Relaxed structures: Fm-3m SrO(100) on C2/c SrGeO3(100)

6 cells of SrO(100) on 1 of SrGeO3(100), with [011] along [010]; the film is strained by +3.1% and −0.7% in the plane and −0.4% along its normal. The learned potential PET-MAD placed the film on the substrate, for up to three pairs of terminations. DFT then relaxed up to 6 Å on each side of the interface, with the rest of the substrate held and the rest of the film rigid, and the same atoms of each slab alone.

The interface (24 Ge, 114 O and 66 Sr atoms), relaxed in r2SCAN+rVV10:
204
Lattice="7.2284 0 0 0 11.2582 0 0 0 53.76" pbc="T T F"
Sr 5.735 3.284 6.534
O 0.737 2.328 6.646
O 6.209 7.756 6.603
Ge 0.434 1.014 7.73
Ge 6.941 6.696 7.678
O 5.816 1.123 7.784
O 6.642 4.966 7.757
O 1.501 6.646 7.883
O 0.685 10.607 7.868
Sr 5.519 9.557 8.225
O 4.095 3.084 8.444
Sr 1.817 4.088 8.437
O 3.381 8.705 8.893
Ge 4.766 1.653 9.16
Ge 2.535 7.274 9.214
O 1.139 1.7 9.258
O 6.236 7.218 9.271
O 4.08 0.232 9.783
O 3.184 5.782 9.806
Sr 1.911 10.42 10.161
Sr 5.418 4.932 10.274
O 5.788 2.248 10.517
O 1.482 7.774 10.613
O 0.69 3.957 10.732
O 6.581 9.579 10.698
Ge 0.349 2.269 10.763
Ge 6.931 7.9 10.768
O 0.702 1.06 11.911
O 6.527 6.689 11.911
Sr 1.807 5.605 12.165
Sr 5.421 11.234 12.165
O 4.316 4.521 12.418
O 2.913 10.15 12.418
O 4.291 1.602 13.623
Ge 3.966 3.291 13.56
O 2.937 7.231 13.623
Ge 3.263 8.92 13.56
O 2.172 3.377 13.715
O 5.057 9.006 13.715
Sr 1.773 0.714 14.084
Sr 5.456 6.343 14.084
O 0.438 5.376 14.483
O 6.79 11.005 14.483
Ge 1.121 3.921 15.077
O 4.713 3.921 15.077
O 2.515 9.55 15.077
Ge 6.107 9.55 15.077
O 0.438 2.466 15.67
O 6.79 8.095 15.67
Sr 5.456 1.499 16.07
Sr 1.773 7.128 16.07
O 2.172 4.465 16.439
O 5.057 10.095 16.439
O 2.937 0.611 16.53
O 4.291 6.24 16.53
Ge 3.966 4.551 16.593
Ge 3.263 10.18 16.593
O 4.316 3.321 17.735
O 2.913 8.951 17.735
Sr 1.807 2.237 17.989
Sr 5.421 7.866 17.989
O 6.527 1.153 18.243
O 0.702 6.782 18.243
O 0.677 3.863 19.448
Ge 0.352 5.552 19.385
O 6.552 9.492 19.448
Ge 6.877 11.181 19.385
O 1.442 0.009 19.54
O 5.786 5.638 19.54
Sr 5.387 2.975 19.908
Sr 1.841 8.604 19.908
O 3.176 2.008 20.308
O 4.052 7.637 20.308
Ge 2.493 0.553 20.901
O 6.129 0.553 20.901
O 1.099 6.182 20.901
Ge 4.736 6.182 20.901
O 4.052 4.728 21.495
O 3.176 10.357 21.495
Sr 1.841 3.76 21.895
Sr 5.387 9.39 21.895
O 1.442 1.097 22.263
O 5.786 6.727 22.263
Ge 6.877 1.183 22.418
O 6.552 2.873 22.355
Ge 0.352 6.813 22.418
O 0.677 8.502 22.355
O 0.702 5.583 23.56
O 6.527 11.212 23.56
Sr 5.421 4.498 23.814
Sr 1.807 10.128 23.814
O 4.235 8.996 24.044
O 2.904 3.43 24.081
Ge 3.937 7.784 25.209
O 2.928 0.56 25.292
Ge 3.306 2.24 25.251
O 4.277 6.091 25.315
O 5.09 2.308 25.361
O 2.146 7.793 25.41
Sr 1.772 5.169 25.674
Sr 5.504 10.935 25.764
O 6.791 4.318 26.138
O 0.411 9.822 26.062
Ge 6.191 2.804 26.721
Ge 1.096 8.416 26.726
O 4.719 8.367 26.71
O 2.678 2.967 26.774
O 7.049 1.373 27.017
O 0.421 6.985 27.43
Sr 1.904 0.414 27.649
Sr 5.41 5.986 27.639
O 2.161 9.036 28.042
O 4.313 10.794 28.019
O 5.215 3.379 28.102
Ge 3.997 9.14 28.178
Ge 3.45 3.255 28.398
O 3.157 4.943 28.7
O 2.905 1.95 29.333
Sr 2.031 6.846 29.421
O 4.279 7.936 29.37
Sr 3.69 1.172 31.647
O 1.869 6.769 31.729
Sr 0.102 1.172 31.858
Sr 3.752 4.796 31.882
Sr 0.058 8.718 31.942
Sr 3.838 8.714 31.85
O 1.905 10.492 31.878
O 5.514 3.014 31.968
O 1.866 3.076 32.048
Sr 0.06 4.812 31.988
O 5.584 6.704 31.988
O 5.556 10.535 31.971
O 0.1 1.132 34.386
O 3.716 1.133 34.421
Sr 1.926 2.987 34.439
Sr 5.501 2.973 34.428
O 0.108 4.903 34.425
O 3.71 4.907 34.387
Sr 1.922 6.772 34.395
Sr 5.518 6.763 34.428
O 0.123 8.643 34.383
O 3.713 8.63 34.383
Sr 1.936 10.544 34.383
Sr 5.51 10.566 34.422
Sr 0.105 1.139 36.97
Sr 3.719 1.139 36.97
O 1.912 3.015 36.97
O 5.526 3.015 36.97
Sr 0.105 4.891 36.97
Sr 3.719 4.891 36.97
O 1.912 6.768 36.97
O 5.526 6.768 36.97
Sr 0.105 8.644 36.97
Sr 3.719 8.644 36.97
O 1.912 10.52 36.97
O 5.526 10.52 36.97
O 0.105 1.139 39.534
O 3.719 1.139 39.534
Sr 1.912 3.015 39.534
Sr 5.526 3.015 39.534
O 0.105 4.891 39.534
O 3.719 4.891 39.534
Sr 1.912 6.768 39.534
Sr 5.526 6.768 39.534
O 0.105 8.644 39.534
O 3.719 8.644 39.534
Sr 1.912 10.52 39.534
Sr 5.526 10.52 39.534
Sr 0.105 1.139 42.097
Sr 3.719 1.139 42.097
O 1.912 3.015 42.097
O 5.526 3.015 42.097
Sr 0.105 4.891 42.097
Sr 3.719 4.891 42.097
O 1.912 6.768 42.097
O 5.526 6.768 42.097
Sr 0.105 8.644 42.097
Sr 3.719 8.644 42.097
O 1.912 10.52 42.097
O 5.526 10.52 42.097
O 0.102 1.139 44.663
O 3.716 1.139 44.663
Sr 1.913 3.017 44.662
Sr 5.527 3.017 44.662
O 0.102 4.891 44.663
O 3.716 4.891 44.663
Sr 1.913 6.77 44.662
Sr 5.527 6.77 44.662
O 0.102 8.644 44.663
O 3.716 8.644 44.663
Sr 1.913 10.522 44.662
Sr 5.527 10.522 44.662
O 1.91 3.009 47.127
O 5.524 3.009 47.127
O 1.91 6.762 47.127
O 5.524 6.762 47.127
O 1.91 10.514 47.127
O 5.524 10.514 47.127
Sr 0.104 1.139 47.191
Sr 3.718 1.139 47.191
Sr 0.104 4.891 47.191
Sr 3.718 4.891 47.191
Sr 0.104 8.644 47.191
Sr 3.718 8.644 47.191

The strained slab of Fm-3m SrO(100) alone (42 O and 42 Sr atoms), relaxed in r2SCAN+rVV10:
84
Lattice="7.2284 0 0 0 11.2582 0 0 0 28.8" pbc="T T F"
Sr 0.109 1.122 6.755
Sr 3.723 1.122 6.755
O 1.915 2.995 6.81
O 5.53 2.995 6.81
Sr 0.109 4.875 6.755
Sr 3.723 4.875 6.755
O 1.915 6.748 6.81
O 5.53 6.748 6.81
Sr 0.109 8.627 6.755
Sr 3.723 8.627 6.755
O 1.915 10.501 6.81
O 5.53 10.501 6.81
O 0.109 1.121 9.256
O 3.723 1.121 9.256
Sr 1.916 2.998 9.282
Sr 5.53 2.998 9.282
O 0.109 4.874 9.256
O 3.723 4.874 9.256
Sr 1.916 6.751 9.282
Sr 5.53 6.751 9.282
O 0.109 8.627 9.256
O 3.723 8.627 9.256
Sr 1.916 10.503 9.282
Sr 5.53 10.503 9.282
Sr 0.11 1.122 11.836
Sr 3.724 1.122 11.836
O 1.917 2.998 11.836
O 5.531 2.998 11.836
Sr 0.11 4.874 11.836
Sr 3.724 4.874 11.836
O 1.917 6.751 11.836
O 5.531 6.751 11.836
Sr 0.11 8.627 11.836
Sr 3.724 8.627 11.836
O 1.917 10.504 11.836
O 5.531 10.504 11.836
O 0.11 1.122 14.4
O 3.724 1.122 14.4
Sr 1.917 2.998 14.4
Sr 5.531 2.998 14.4
O 0.11 4.874 14.4
O 3.724 4.874 14.4
Sr 1.917 6.751 14.4
Sr 5.531 6.751 14.4
O 0.11 8.627 14.4
O 3.724 8.627 14.4
Sr 1.917 10.504 14.4
Sr 5.531 10.504 14.4
Sr 0.11 1.122 16.964
Sr 3.724 1.122 16.964
O 1.917 2.998 16.964
O 5.531 2.998 16.964
Sr 0.11 4.874 16.964
Sr 3.724 4.874 16.964
O 1.917 6.751 16.964
O 5.531 6.751 16.964
Sr 0.11 8.627 16.964
Sr 3.724 8.627 16.964
O 1.917 10.504 16.964
O 5.531 10.504 16.964
O 0.107 1.122 19.53
O 3.721 1.122 19.53
Sr 1.918 3 19.528
Sr 5.532 3 19.528
O 0.107 4.874 19.53
O 3.721 4.874 19.53
Sr 1.918 6.753 19.528
Sr 5.532 6.753 19.528
O 0.107 8.627 19.53
O 3.721 8.627 19.53
Sr 1.918 10.505 19.528
Sr 5.532 10.505 19.528
O 1.915 2.992 21.994
O 5.529 2.992 21.994
O 1.915 6.745 21.994
O 5.529 6.745 21.994
O 1.915 10.498 21.994
O 5.529 10.498 21.994
Sr 0.108 1.122 22.058
Sr 3.723 1.122 22.058
Sr 0.108 4.874 22.058
Sr 3.723 4.874 22.058
Sr 0.108 8.627 22.058
Sr 3.723 8.627 22.058
